Relaxed structures from a DFT study of the reaction N-H* + SiMe3(NMe2) → N-SiMe3* + HNMe2 (first ligand exchange) on α-cristobalite SiO2(101) with 4.9 NH2 per nm²

They can include metastable forms and reference structures, such as a clean host or a free molecule. Learned potentials proposed many of the starting structures, and made any amorphous part.

A slab (C5H39N9O56Si33), relaxed in r2SCAN+rVV10 with the first 40 atoms held:
142
Lattice="12.8567 0 0 -2.0524 12.6918 0 0 0 27.5" pbc="T T F"
H 7.08 2.814 6
H 3.353 5.987 6
H -0.375 9.16 6
H 8.755 12.333 6
H 1.73 0.184 6.474
H 10.859 3.357 6.474
H 7.132 6.53 6.474
H 3.405 9.703 6.474
O 5.86 1.102 7.332
O 2.133 4.275 7.332
O 11.262 7.448 7.332
O 7.535 10.621 7.332
Si 6.589 2.542 7.355
Si 2.862 5.715 7.355
Si -0.866 8.888 7.355
Si 8.264 12.061 7.355
Si 2.254 0.295 7.843
O 9.267 0.518 7.773
Si 11.383 3.467 7.843
O 5.539 3.691 7.773
Si 7.656 6.64 7.843
O 1.812 6.864 7.773
Si 3.929 9.813 7.843
O 10.941 10.037 7.773
O 0 2.816 7.898
O 9.129 5.989 7.898
O 5.402 9.162 7.898
O 1.675 12.335 7.898
Si 5.232 0.017 8.345
O 2.383 1.84 8.29
Si 1.505 3.19 8.345
O 11.512 5.013 8.29
Si 10.634 6.363 8.345
O 7.785 8.186 8.29
Si 6.907 9.536 8.345
O 4.058 11.358 8.29
O 7.806 2.577 8.414
O 4.078 5.75 8.414
O 0.351 8.923 8.414
O 9.481 12.096 8.414
Si 9.103 1.719 8.852
O 10.408 2.673 8.865
Si 5.376 4.892 8.852
O 6.681 5.845 8.866
Si 1.65 8.067 8.85
O 2.954 9.02 8.865
Si 10.778 11.239 8.851
O -0.773 12.191 8.865
O 5.262 0.653 9.825
O 1.542 3.825 9.823
O 10.662 6.998 9.825
O 6.94 10.17 9.826
O 8.901 1.154 10.353
O 5.167 4.326 10.351
O 1.455 7.509 10.355
O 10.57 10.676 10.352
Si 4.656 0.421 11.297
O 0.15 2.177 11.324
Si 0.926 3.597 11.29
O 9.27 5.353 11.326
Si 10.053 6.769 11.296
O 5.543 8.527 11.324
Si 6.331 9.942 11.296
O 1.827 11.693 11.326
O 3.632 1.622 11.641
O -0.099 4.8 11.614
O 9.032 7.973 11.636
O 5.311 11.147 11.634
Si 9.456 1.328 11.864
Si 5.726 4.498 11.86
Si 1.997 7.678 11.868
Si -1.728 10.849 11.86
O 10.93 0.688 11.999
O 7.197 3.853 11.99
O 3.472 7.041 12.024
O -0.256 10.202 11.984
O 9.562 2.882 12.301
O 5.835 6.052 12.296
O 2.099 9.227 12.33
O -1.616 12.401 12.301
O 5.851 0.443 12.384
Si 12.453 1.093 12.391
O 2.121 3.62 12.379
Si 8.718 4.263 12.389
O 11.248 6.788 12.382
Si 5.004 7.439 12.394
O 7.523 9.959 12.387
Si 1.261 10.615 12.394
Si 3.427 2.75 12.792
Si -0.306 5.908 12.786
Si 8.835 9.096 12.795
Si 5.106 12.267 12.793
O 8.461 0.539 12.872
O 4.728 3.715 12.872
O 0.993 6.883 12.859
O 10.135 10.061 12.869
N -0.177 1.759 13.948
N 8.934 4.923 13.948
N 5.259 8.096 13.949
N 1.465 11.291 13.947
H -0.34 2.758 14.066
H 8.773 5.92 14.072
H 5.083 9.089 14.086
H 1.293 12.288 14.058
N 3.171 2.01 14.308
N -0.527 5.145 14.291
N 8.602 8.35 14.311
N 4.856 11.512 14.303
H 11.355 5.022 14.546
H 2.194 1.902 14.562
H 7.63 8.246 14.584
H 3.882 11.403 14.567
H 12.3 1.255 14.737
H 8.566 4.413 14.737
H 2.802 6.591 14.739
H 4.934 7.575 14.75
H -0.152 8.409 14.696
H 1.089 10.785 14.735
H 2.357 4.898 14.844
H 3.725 2.311 15.094
H 0.014 5.525 15.065
H 9.175 8.653 15.084
H 5.418 11.799 15.089
H 2.789 8.942 15.248
C 2.624 5.778 15.441
C -0.338 8.377 15.773
H -1.202 7.725 15.927
H 3.566 5.55 15.967
H -0.624 9.384 16.097
C 2.61 8.87 16.324
N 1.556 6.116 16.366
H 1.001 4.117 16.689
Si 1.152 7.77 16.733
H 2.429 9.885 16.689
H 3.529 8.512 16.797
C 1.256 5.017 17.263
H 2.109 4.763 17.912
H 0.406 5.254 17.904
C 0.756 7.901 18.56
H -0.165 7.377 18.826
H 0.617 8.95 18.832
H 1.56 7.5 19.18

A slab (C5H39N9O56Si33), relaxed in r2SCAN+rVV10 with the first 40 atoms held:
142
Lattice="12.8567 0 0 -2.0524 12.6918 0 0 0 27.5" pbc="T T F"
H 7.08 2.814 6
H 3.353 5.987 6
H -0.375 9.16 6
H 8.755 12.333 6
H 1.73 0.184 6.474
H 10.859 3.357 6.474
H 7.132 6.53 6.474
H 3.405 9.703 6.474
O 5.86 1.102 7.332
O 2.133 4.275 7.332
O 11.262 7.448 7.332
O 7.535 10.621 7.332
Si 6.589 2.542 7.355
Si 2.862 5.715 7.355
Si -0.866 8.888 7.355
Si 8.264 12.061 7.355
Si 2.254 0.295 7.843
O 9.267 0.518 7.773
Si 11.383 3.467 7.843
O 5.539 3.691 7.773
Si 7.656 6.64 7.843
O 1.812 6.864 7.773
Si 3.929 9.813 7.843
O 10.941 10.037 7.773
O 0 2.816 7.898
O 9.129 5.989 7.898
O 5.402 9.162 7.898
O 1.675 12.335 7.898
Si 5.232 0.017 8.345
O 2.383 1.84 8.29
Si 1.505 3.19 8.345
O 11.512 5.013 8.29
Si 10.634 6.363 8.345
O 7.785 8.186 8.29
Si 6.907 9.536 8.345
O 4.058 11.358 8.29
O 7.806 2.577 8.414
O 4.078 5.75 8.414
O 0.351 8.923 8.414
O 9.481 12.096 8.414
Si 9.103 1.719 8.85
O 10.409 2.672 8.866
Si 5.376 4.893 8.852
O 6.681 5.846 8.865
Si 1.648 8.065 8.852
O 2.953 9.019 8.865
Si 10.778 11.238 8.852
O -0.774 12.192 8.866
O 5.267 0.651 9.826
O 1.537 3.823 9.826
O 10.669 7.011 9.819
O 6.94 10.171 9.825
O 8.897 1.15 10.349
O 5.174 4.333 10.356
O 1.443 7.499 10.353
O 10.574 10.674 10.353
Si 4.665 0.418 11.299
O 0.164 2.167 11.332
Si 0.934 3.59 11.298
O 9.299 5.332 11.287
Si 10.063 6.759 11.287
O 5.555 8.513 11.318
Si 6.335 9.93 11.295
O 1.835 11.692 11.332
O 3.643 1.62 11.642
O -0.093 4.785 11.642
O 9.029 7.947 11.646
O 5.309 11.128 11.642
Si 9.463 1.321 11.854
Si 5.74 4.501 11.862
Si 2.004 7.665 11.862
Si -1.722 10.837 11.862
O 10.937 0.678 11.978
O 7.214 3.862 11.986
O 3.478 7.023 11.986
O -0.246 10.199 11.985
O 9.566 2.87 12.301
O 5.841 6.051 12.317
O 2.114 9.217 12.306
O -1.616 12.388 12.313
O 5.865 0.442 12.383
Si 12.455 1.08 12.391
O 2.134 3.616 12.381
Si 8.742 4.267 12.376
O 11.259 6.786 12.372
Si 4.997 7.433 12.389
O 7.532 9.952 12.38
Si 1.275 10.601 12.39
Si 3.439 2.748 12.793
Si -0.296 5.915 12.794
Si 8.836 9.081 12.795
Si 5.115 12.257 12.792
O 8.475 0.523 12.865
O 4.745 3.707 12.87
O 1.01 6.874 12.871
O 10.144 10.039 12.866
N 8.978 4.937 13.921
N 5.213 8.109 13.941
N -0.194 1.743 13.952
H 8.814 5.936 14.031
N 1.493 11.261 13.951
H -0.378 2.736 14.075
H 5.024 9.1 14.063
H 1.302 12.252 14.075
N 3.182 2.004 14.308
N -0.558 5.168 14.306
N 8.587 8.346 14.315
N 4.867 11.522 14.312
H 7.137 2.167 14.407
H 11.317 5.052 14.541
H 2.205 1.902 14.564
H 7.611 8.244 14.576
H 3.892 11.426 14.578
H 12.3 1.225 14.739
H 8.577 4.425 14.709
H 4.885 7.588 14.741
H 1.133 10.74 14.738
H 3.744 2.278 15.098
H 5.907 3.189 15.126
H -0.026 5.487 15.101
H 9.145 8.65 15.096
H 5.432 11.825 15.09
H 6.423 5.814 15.315
H 9.329 2.028 15.409
C 6.73 2.516 15.361
H 6.332 1.635 15.89
N 7.753 3.211 16.127
H 5.087 5.11 16.232
C 6.072 5.574 16.323
C 8.914 2.373 16.364
H 9.353 5.797 16.704
H 9.694 2.934 16.883
H 5.944 6.513 16.869
H 8.676 1.481 16.965
Si 7.305 4.488 17.216
C 8.843 5.474 17.615
H 9.557 4.915 18.224
H 8.571 6.369 18.18
H 5.644 3.27 18.612
C 6.546 3.855 18.81
H 7.244 3.213 19.353
H 6.267 4.676 19.476

A slab (C5H39N9O56Si33), relaxed in r2SCAN+rVV10 with the first 40 atoms held:
142
Lattice="12.8567 0 0 -2.0524 12.6918 0 0 0 27.5" pbc="T T F"
H 7.08 2.814 6
H 3.353 5.987 6
H -0.375 9.16 6
H 8.755 12.333 6
H 1.73 0.184 6.474
H 10.859 3.357 6.474
H 7.132 6.53 6.474
H 3.405 9.703 6.474
O 5.86 1.102 7.332
O 2.133 4.275 7.332
O 11.262 7.448 7.332
O 7.535 10.621 7.332
Si 6.589 2.542 7.355
Si 2.862 5.715 7.355
Si -0.866 8.888 7.355
Si 8.264 12.061 7.355
Si 2.254 0.295 7.843
O 9.267 0.518 7.773
Si 11.383 3.467 7.843
O 5.539 3.691 7.773
Si 7.656 6.64 7.843
O 1.812 6.864 7.773
Si 3.929 9.813 7.843
O 10.941 10.037 7.773
O 0 2.816 7.898
O 9.129 5.989 7.898
O 5.402 9.162 7.898
O 1.675 12.335 7.898
Si 5.232 0.017 8.345
O 2.383 1.84 8.29
Si 1.505 3.19 8.345
O 11.512 5.013 8.29
Si 10.634 6.363 8.345
O 7.785 8.186 8.29
Si 6.907 9.536 8.345
O 4.058 11.358 8.29
O 7.806 2.577 8.414
O 4.078 5.75 8.414
O 0.351 8.923 8.414
O 9.481 12.096 8.414
Si 9.103 1.719 8.852
O 10.408 2.673 8.865
Si 5.376 4.892 8.851
O 6.681 5.845 8.866
Si 1.65 8.067 8.851
O 2.954 9.02 8.865
Si 10.778 11.239 8.851
O -0.773 12.191 8.865
O 5.263 0.652 9.826
O 1.541 3.825 9.823
O 10.662 6.999 9.824
O 6.942 10.169 9.826
O 8.901 1.153 10.353
O 5.167 4.325 10.351
O 1.454 7.508 10.354
O 10.57 10.674 10.351
Si 4.659 0.417 11.298
O 0.156 2.171 11.322
Si 0.929 3.593 11.292
O 9.277 5.348 11.325
Si 10.055 6.766 11.296
O 5.546 8.523 11.322
Si 6.333 9.938 11.297
O 1.831 11.687 11.323
O 3.634 1.615 11.644
O -0.099 4.791 11.622
O 9.033 7.967 11.64
O 5.313 11.142 11.634
Si 9.459 1.324 11.863
Si 5.729 4.495 11.859
Si 2 7.675 11.867
Si -1.725 10.844 11.859
O 10.933 0.684 11.994
O 7.201 3.851 11.985
O 3.474 7.037 12.019
O -0.253 10.198 11.98
O 9.564 2.877 12.303
O 5.837 6.048 12.298
O 2.101 9.223 12.331
O -1.613 12.396 12.302
O 5.854 0.438 12.384
Si 12.456 1.088 12.39
O 2.125 3.617 12.378
Si 8.721 4.259 12.388
O 11.253 6.788 12.379
Si 5.006 7.435 12.393
O 7.525 9.955 12.388
Si 1.263 10.611 12.392
Si 3.43 2.746 12.793
Si -0.304 5.906 12.788
Si 8.837 9.092 12.796
Si 5.109 12.262 12.794
O 8.465 0.533 12.871
O 4.733 3.709 12.87
O 0.997 6.877 12.859
O 10.139 10.056 12.867
N -0.177 1.755 13.947
N 8.934 4.921 13.946
N 5.258 8.094 13.947
N 1.464 11.291 13.944
H -0.344 2.752 14.066
H 8.765 5.916 14.07
H 5.073 9.085 14.085
H 1.287 12.286 14.055
N 3.175 2.009 14.311
N -0.529 5.151 14.297
N 8.605 8.353 14.316
N 4.859 11.509 14.304
H 11.351 5.026 14.546
H 2.198 1.907 14.568
H 7.635 8.257 14.598
H 3.887 11.41 14.578
H 12.305 1.248 14.735
H 8.57 4.407 14.736
H 4.942 7.569 14.749
H -0.155 8.414 14.68
H 1.091 10.783 14.733
H 2.81 6.575 14.762
H 2.316 4.895 14.863
H 3.732 2.31 15.095
H 0.003 5.541 15.072
H 9.193 8.636 15.083
H 5.437 11.774 15.085
H 2.796 8.934 15.225
C 2.606 5.766 15.462
C -0.34 8.394 15.757
H -1.206 7.746 15.92
H 3.539 5.511 15.991
H -0.623 9.405 16.07
C 2.613 8.878 16.3
N 1.545 6.133 16.385
H 0.929 4.151 16.713
Si 1.149 7.793 16.725
H 2.437 9.9 16.65
H 3.528 8.522 16.783
C 1.214 5.045 17.284
H 2.062 4.766 17.928
H 0.375 5.309 17.928
C 0.752 7.96 18.548
H -0.166 7.439 18.827
H 0.609 9.015 18.796
H 1.558 7.577 19.178

A slab (C5H39N9O56Si33), relaxed in r2SCAN+rVV10 with the first 40 atoms held:
142
Lattice="12.8567 0 0 -2.0524 12.6918 0 0 0 27.5" pbc="T T F"
H 7.08 2.814 6
H 3.353 5.987 6
H -0.375 9.16 6
H 8.755 12.333 6
H 1.73 0.184 6.474
H 10.859 3.357 6.474
H 7.132 6.53 6.474
H 3.405 9.703 6.474
O 5.86 1.102 7.332
O 2.133 4.275 7.332
O 11.262 7.448 7.332
O 7.535 10.621 7.332
Si 6.589 2.542 7.355
Si 2.862 5.715 7.355
Si -0.866 8.888 7.355
Si 8.264 12.061 7.355
Si 2.254 0.294 7.843
O 9.266 0.518 7.774
Si 11.383 3.467 7.843
O 5.539 3.691 7.774
Si 7.656 6.64 7.843
O 1.812 6.864 7.774
Si 3.929 9.813 7.843
O 10.942 10.037 7.774
O 0 2.816 7.898
O 9.129 5.989 7.898
O 5.402 9.162 7.898
O 1.675 12.335 7.898
Si 5.232 0.017 8.345
O 2.383 1.84 8.29
Si 1.505 3.19 8.345
O 11.512 5.013 8.29
Si 10.634 6.363 8.345
O 7.785 8.186 8.29
Si 6.907 9.536 8.345
O 4.058 11.358 8.29
O 7.806 2.577 8.414
O 4.078 5.75 8.414
O 0.351 8.923 8.414
O 9.48 12.096 8.414
Si 9.104 1.719 8.853
O 10.409 2.672 8.866
Si 5.375 4.893 8.85
O 6.68 5.845 8.866
Si 1.648 8.064 8.853
O 2.953 9.018 8.865
Si 10.778 11.238 8.851
O -0.774 12.192 8.866
O 5.265 0.65 9.827
O 1.541 3.826 9.825
O 10.669 7.009 9.82
O 6.945 10.167 9.826
O 5.165 4.327 10.349
O 8.901 1.159 10.356
O 1.443 7.499 10.353
O 10.574 10.672 10.351
Si 4.667 0.416 11.301
O 0.174 2.164 11.326
Si 0.941 3.588 11.299
O 9.306 5.325 11.291
Si 10.064 6.755 11.289
O 5.554 8.516 11.327
Si 6.338 9.931 11.297
O 1.841 11.688 11.334
O -0.088 4.781 11.647
O 9.031 7.943 11.649
O 5.316 11.134 11.633
O 3.645 1.615 11.652
Si 5.741 4.496 11.85
Si 9.467 1.325 11.864
Si 2.005 7.661 11.862
Si -1.718 10.835 11.858
O 10.942 0.687 11.984
O 7.212 3.849 11.962
O 3.479 7.018 11.984
O -0.242 10.196 11.978
O 9.564 2.873 12.321
O 5.847 6.046 12.299
O 2.117 9.213 12.309
O -1.612 12.385 12.308
O 5.869 0.441 12.384
Si 12.465 1.082 12.39
O 2.138 3.614 12.384
Si 8.731 4.267 12.378
O 11.26 6.781 12.375
Si 5 7.424 12.386
O 7.533 9.949 12.384
Si 1.277 10.596 12.389
Si 3.444 2.748 12.8
Si -0.295 5.912 12.797
Si 8.84 9.08 12.796
Si 5.119 12.256 12.79
O 8.482 0.516 12.87
O 4.753 3.705 12.867
O 1.013 6.869 12.872
O 10.149 10.036 12.863
N -0.174 1.745 13.949
N 8.915 4.955 13.922
N 5.215 8.08 13.949
H 8.775 5.96 14
N 1.489 11.254 13.952
H -0.353 2.741 14.062
H 5.014 9.069 14.077
H 1.287 12.243 14.079
N 3.203 2.023 14.324
N -0.562 5.174 14.312
N 8.597 8.354 14.319
N 4.859 11.509 14.301
H 6.424 2.546 14.45
H 2.234 1.925 14.606
H 11.317 5.082 14.57
H 7.627 8.246 14.595
H 3.887 11.431 14.581
H 12.288 1.244 14.732
H 8.432 4.481 14.688
H 4.862 7.552 14.735
H 1.132 10.728 14.736
H 7.752 1.625 15.14
H 3.794 2.292 15.094
H 0.003 5.45 15.099
H 9.177 8.633 15.093
H 5.454 11.743 15.08
C 6.909 2.268 15.391
H 10.244 2.745 15.391
H 5.814 4.668 15.379
H 6.186 1.674 15.976
N 7.364 3.454 16.101
H 9.785 1.283 16.271
C 6.277 4.389 16.333
C 10.037 2.34 16.385
H 9.53 5.591 16.709
H 6.647 5.3 16.807
H 10.957 2.396 16.973
H 5.486 3.968 16.975
Si 8.683 3.315 17.227
C 9.291 5.039 17.622
H 10.2 4.981 18.226
H 8.564 5.622 18.191
H 7.806 1.449 18.62
C 8.18 2.458 18.816
H 7.389 3.009 19.331
H 9.021 2.367 19.509

A slab (C3H32N8O56Si33), relaxed in r2SCAN+rVV10 with the first 40 atoms held:
132
Lattice="12.8567 0 0 -2.0524 12.6918 0 0 0 27.5" pbc="T T F"
H 7.08 2.814 6
H 3.353 5.987 6
H -0.375 9.16 6
H 8.755 12.333 6
H 1.73 0.184 6.474
H 10.859 3.357 6.474
H 7.132 6.53 6.474
H 3.405 9.703 6.474
O 5.86 1.102 7.332
O 2.133 4.275 7.332
O 11.262 7.448 7.332
O 7.535 10.621 7.332
Si 6.589 2.542 7.355
Si 2.862 5.715 7.355
Si -0.866 8.888 7.355
Si 8.264 12.061 7.355
Si 2.254 0.295 7.843
O 9.267 0.518 7.773
Si 11.383 3.467 7.843
O 5.539 3.691 7.773
Si 7.656 6.64 7.843
O 1.812 6.864 7.773
Si 3.929 9.813 7.843
O 10.941 10.037 7.773
O 0 2.816 7.898
O 9.129 5.989 7.898
O 5.402 9.162 7.898
O 1.675 12.335 7.898
Si 5.232 0.017 8.345
O 2.383 1.84 8.29
Si 1.505 3.19 8.345
O 11.512 5.013 8.29
Si 10.634 6.363 8.345
O 7.785 8.186 8.29
Si 6.907 9.536 8.345
O 4.058 11.358 8.29
O 7.806 2.577 8.414
O 4.078 5.75 8.414
O 0.351 8.923 8.414
O 9.481 12.096 8.414
Si 9.104 1.721 8.851
O 10.409 2.673 8.865
Si 5.374 4.892 8.851
O 6.681 5.843 8.866
Si 1.649 8.065 8.852
O 2.953 9.019 8.865
Si 10.778 11.238 8.851
O -0.774 12.192 8.865
O 5.266 0.655 9.823
O 1.542 3.826 9.825
O 10.67 6.991 9.829
O 6.939 10.173 9.824
O 5.155 4.325 10.349
O 8.901 1.165 10.355
O 1.449 7.497 10.352
O 10.578 10.671 10.352
Si 4.674 0.417 11.3
O 0.183 2.164 11.331
Si 0.95 3.588 11.301
O 9.309 5.311 11.324
Si 10.067 6.74 11.298
O 5.572 8.497 11.312
Si 6.339 9.921 11.295
O 1.847 11.689 11.331
O 9.035 7.932 11.647
O 3.647 1.612 11.653
O -0.08 4.78 11.654
O 5.298 11.102 11.653
Si 5.736 4.486 11.849
Si 9.468 1.32 11.863
O 7.205 3.832 11.943
Si 2.015 7.664 11.859
Si -1.713 10.835 11.859
O 10.949 0.693 11.972
O 3.488 7.02 11.985
O -0.236 10.198 11.979
O 9.553 2.864 12.345
O 5.849 6.034 12.301
O 2.124 9.216 12.302
O -1.611 12.384 12.312
O 5.883 0.444 12.372
Si 12.468 1.081 12.39
O 2.15 3.616 12.383
Si 8.709 4.251 12.397
O 11.258 6.766 12.392
Si 5.012 7.42 12.384
O 7.544 9.946 12.372
Si 1.284 10.599 12.388
Si 3.449 2.742 12.803
Si -0.282 5.912 12.801
Si 8.847 9.075 12.788
Si 5.121 12.245 12.794
O 8.496 0.486 12.855
O 4.759 3.695 12.877
O 1.019 6.876 12.869
O 10.154 10.031 12.861
N 8.794 4.947 13.949
H 8.88 5.965 13.942
N 5.242 8.088 13.936
N 1.501 11.255 13.949
N -0.178 1.741 13.951
H -0.358 2.734 14.075
H 5.054 9.078 14.07
H 1.319 12.247 14.078
N 3.202 2.006 14.322
N -0.522 5.18 14.325
N 8.608 8.331 14.308
N 4.866 11.518 14.317
H 6.954 2.398 14.517
H 7.628 8.202 14.542
H 2.229 1.897 14.587
H 11.37 5.093 14.621
H 3.885 11.397 14.552
H 12.314 1.224 14.739
H 4.932 7.56 14.739
H 1.146 10.735 14.737
H 8.58 1.953 15.025
H 3.763 2.311 15.103
H 5.83 5.184 15.145
H 0.065 5.462 15.095
H 9.118 8.698 15.097
H 5.376 11.891 15.104
C 7.713 2.561 15.288
Si 8.142 4.367 15.452
C 6.6 5.325 15.908
H 6.807 6.395 15.984
H 7.313 2.19 16.236
H 10.309 3.997 16.612
C 9.425 4.614 16.795
H 9.75 5.657 16.834
H 6.196 4.993 16.868
H 9.035 4.352 17.782

A slab (C3H32N8O56Si33), relaxed in r2SCAN+rVV10 with the first 40 atoms held:
132
Lattice="12.8567 0 0 -2.0524 12.6918 0 0 0 27.5" pbc="T T F"
H 7.08 2.814 6
H 3.353 5.987 6
H -0.375 9.16 6
H 8.755 12.333 6
H 1.73 0.184 6.474
H 10.859 3.357 6.474
H 7.132 6.53 6.474
H 3.405 9.703 6.474
O 5.86 1.102 7.332
O 2.133 4.275 7.332
O 11.262 7.448 7.332
O 7.535 10.621 7.332
Si 6.589 2.542 7.355
Si 2.862 5.715 7.355
Si -0.866 8.888 7.355
Si 8.264 12.061 7.355
Si 2.254 0.295 7.843
O 9.267 0.518 7.773
Si 11.383 3.467 7.843
O 5.539 3.691 7.773
Si 7.656 6.64 7.843
O 1.812 6.864 7.773
Si 3.929 9.813 7.843
O 10.941 10.037 7.773
O 0 2.816 7.898
O 9.129 5.989 7.898
O 5.402 9.162 7.898
O 1.675 12.335 7.898
Si 5.232 0.017 8.345
O 2.383 1.84 8.29
Si 1.505 3.19 8.345
O 11.512 5.013 8.29
Si 10.634 6.363 8.345
O 7.785 8.186 8.29
Si 6.907 9.536 8.345
O 4.058 11.358 8.29
O 7.806 2.577 8.414
O 4.078 5.75 8.414
O 0.351 8.923 8.414
O 9.481 12.096 8.414
Si 9.104 1.721 8.853
O 10.409 2.673 8.865
Si 5.375 4.892 8.85
O 6.681 5.845 8.866
Si 1.649 8.065 8.851
O 2.953 9.019 8.865
Si 10.778 11.238 8.851
O -0.774 12.192 8.865
O 5.266 0.655 9.823
O 1.542 3.823 9.825
O 10.667 6.99 9.829
O 6.941 10.171 9.825
O 5.16 4.328 10.348
O 8.902 1.17 10.36
O 1.447 7.499 10.352
O 10.575 10.672 10.351
Si 4.662 0.425 11.296
O 0.154 2.179 11.331
Si 0.935 3.595 11.297
O 9.29 5.331 11.334
Si 10.059 6.753 11.299
O 5.561 8.515 11.325
Si 6.337 9.934 11.296
O 1.829 11.7 11.327
O 3.641 1.627 11.638
O -0.085 4.801 11.63
O 9.034 7.955 11.637
O 5.307 11.129 11.639
Si 9.459 1.331 11.872
Si 5.73 4.497 11.852
Si 2.009 7.674 11.859
Si -1.72 10.843 11.859
O 10.935 0.695 11.995
O 7.199 3.845 11.962
O 3.48 7.027 11.991
O -0.246 10.203 11.986
O 9.55 2.876 12.349
O 5.845 6.048 12.296
O 2.119 9.227 12.296
O -1.616 12.395 12.301
O 5.863 0.445 12.377
Si 12.458 1.089 12.393
O 2.126 3.614 12.388
Si 8.706 4.263 12.407
O 11.252 6.779 12.39
Si 5.003 7.429 12.389
O 7.534 9.956 12.381
Si 1.276 10.608 12.387
Si 3.436 2.749 12.796
Si -0.287 5.922 12.789
Si 8.841 9.086 12.789
Si 5.108 12.257 12.792
O 8.473 0.516 12.868
O 4.735 3.716 12.867
O 1.011 6.89 12.869
O 10.144 10.048 12.865
N 5.225 8.088 13.949
N 1.496 11.265 13.947
N -0.171 1.744 13.954
N 8.815 4.939 13.967
H 8.843 5.959 13.985
H -0.336 2.739 14.084
H 5.066 9.086 14.071
H 1.317 12.259 14.074
N 3.197 2.002 14.31
N -0.516 5.166 14.301
N 8.611 8.331 14.303
N 4.857 11.513 14.307
H 2.225 1.9 14.584
H 7.65 2.041 14.621
H 11.376 5.041 14.583
H 7.639 8.184 14.557
H 3.878 11.404 14.554
H 12.335 1.227 14.747
H 4.845 7.583 14.736
H 1.137 10.747 14.736
H 6.273 3.127 14.751
H 3.775 2.277 15.088
H 0.053 5.451 15.082
H 9.141 8.672 15.09
H 5.392 11.844 15.094
C 7.196 2.815 15.244
Si 8.358 4.25 15.498
H 10.394 2.874 15.825
H 6.663 5.986 15.971
H 6.941 2.36 16.206
C 9.864 3.622 16.422
C 7.541 5.603 16.496
H 10.568 4.424 16.658
H 8.223 6.442 16.656
H 9.576 3.152 17.366
H 7.222 5.241 17.476

A slab (C3H32N8O56Si33), relaxed in r2SCAN+rVV10 with the first 40 atoms held:
132
Lattice="12.8567 0 0 -2.0524 12.6918 0 0 0 27.5" pbc="T T F"
H 7.08 2.814 6
H 3.353 5.987 6
H -0.375 9.16 6
H 8.755 12.333 6
H 1.73 0.184 6.474
H 10.859 3.357 6.474
H 7.132 6.53 6.474
H 3.405 9.703 6.474
O 5.86 1.102 7.332
O 2.133 4.275 7.332
O 11.262 7.448 7.332
O 7.535 10.621 7.332
Si 6.589 2.542 7.355
Si 2.862 5.715 7.355
Si -0.866 8.888 7.355
Si 8.264 12.061 7.355
Si 2.254 0.295 7.843
O 9.267 0.518 7.773
Si 11.383 3.467 7.843
O 5.539 3.691 7.773
Si 7.656 6.64 7.843
O 1.812 6.864 7.773
Si 3.929 9.813 7.843
O 10.941 10.037 7.773
O 0 2.816 7.898
O 9.129 5.989 7.898
O 5.402 9.162 7.898
O 1.675 12.335 7.898
Si 5.232 0.017 8.345
O 2.383 1.84 8.29
Si 1.505 3.19 8.345
O 11.512 5.013 8.29
Si 10.634 6.363 8.345
O 7.785 8.186 8.29
Si 6.907 9.536 8.345
O 4.058 11.358 8.29
O 7.806 2.577 8.414
O 4.078 5.75 8.414
O 0.351 8.923 8.414
O 9.481 12.096 8.414
Si 9.103 1.721 8.851
O 10.409 2.672 8.865
Si 5.374 4.892 8.851
O 6.681 5.844 8.866
Si 1.649 8.065 8.852
O 2.953 9.019 8.865
Si 10.778 11.238 8.851
O -0.773 12.192 8.865
O 5.267 0.654 9.824
O 1.543 3.825 9.826
O 10.672 6.99 9.829
O 6.938 10.173 9.824
O 5.155 4.324 10.348
O 8.899 1.164 10.354
O 1.449 7.497 10.351
O 10.576 10.671 10.351
Si 4.679 0.412 11.3
O 0.19 2.157 11.33
Si 0.954 3.582 11.302
O 9.314 5.303 11.319
Si 10.069 6.733 11.298
O 5.58 8.489 11.311
Si 6.343 9.916 11.296
O 1.855 11.682 11.328
O 3.649 1.602 11.657
O -0.077 4.772 11.659
O 9.036 7.921 11.654
O 5.299 11.092 11.66
Si 5.739 4.48 11.848
Si 9.47 1.315 11.86
O 7.209 3.827 11.937
Si 2.018 7.661 11.858
Si -1.711 10.83 11.857
O 10.952 0.688 11.962
O 3.491 7.017 11.979
O -0.233 10.195 11.97
O 9.555 2.857 12.346
O 5.851 6.027 12.304
O 2.126 9.211 12.305
O -1.61 12.377 12.317
O 5.887 0.439 12.373
Si 12.469 1.075 12.388
O 2.154 3.61 12.384
Si 8.712 4.245 12.393
O 11.259 6.757 12.394
Si 5.015 7.413 12.382
O 7.55 9.942 12.37
Si 1.287 10.594 12.385
Si 3.453 2.735 12.805
Si -0.279 5.907 12.803
Si 8.85 9.069 12.79
Si 5.124 12.24 12.797
O 8.501 0.479 12.852
O 4.765 3.687 12.874
O 1.024 6.87 12.865
O 10.16 10.022 12.859
N -0.184 1.737 13.949
N 8.795 4.946 13.943
H 8.879 5.964 13.934
N 5.241 8.082 13.936
N 1.497 11.254 13.946
H -0.384 2.726 14.075
H 5.047 9.071 14.069
H 1.309 12.245 14.073
N 3.204 2.007 14.326
N -0.52 5.185 14.331
N 8.611 8.334 14.314
N 4.872 11.522 14.324
H 7.009 2.363 14.536
H 2.233 1.91 14.601
H 11.377 5.127 14.648
H 7.631 8.208 14.551
H 3.893 11.406 14.567
H 12.318 1.212 14.736
H 4.924 7.553 14.735
H 1.142 10.732 14.734
H 8.645 1.963 15.048
H 3.783 2.29 15.101
H 5.808 5.111 15.121
H 0.098 5.429 15.088
H 9.124 8.702 15.1
H 5.391 11.892 15.106
C 7.763 2.552 15.304
Si 8.144 4.37 15.449
C 6.573 5.291 15.881
H 6.75 6.368 15.933
H 7.372 2.181 16.256
H 10.312 4.079 16.628
C 9.41 4.673 16.795
H 6.178 4.968 16.849
H 9.704 5.726 16.818
H 9.023 4.417 17.784
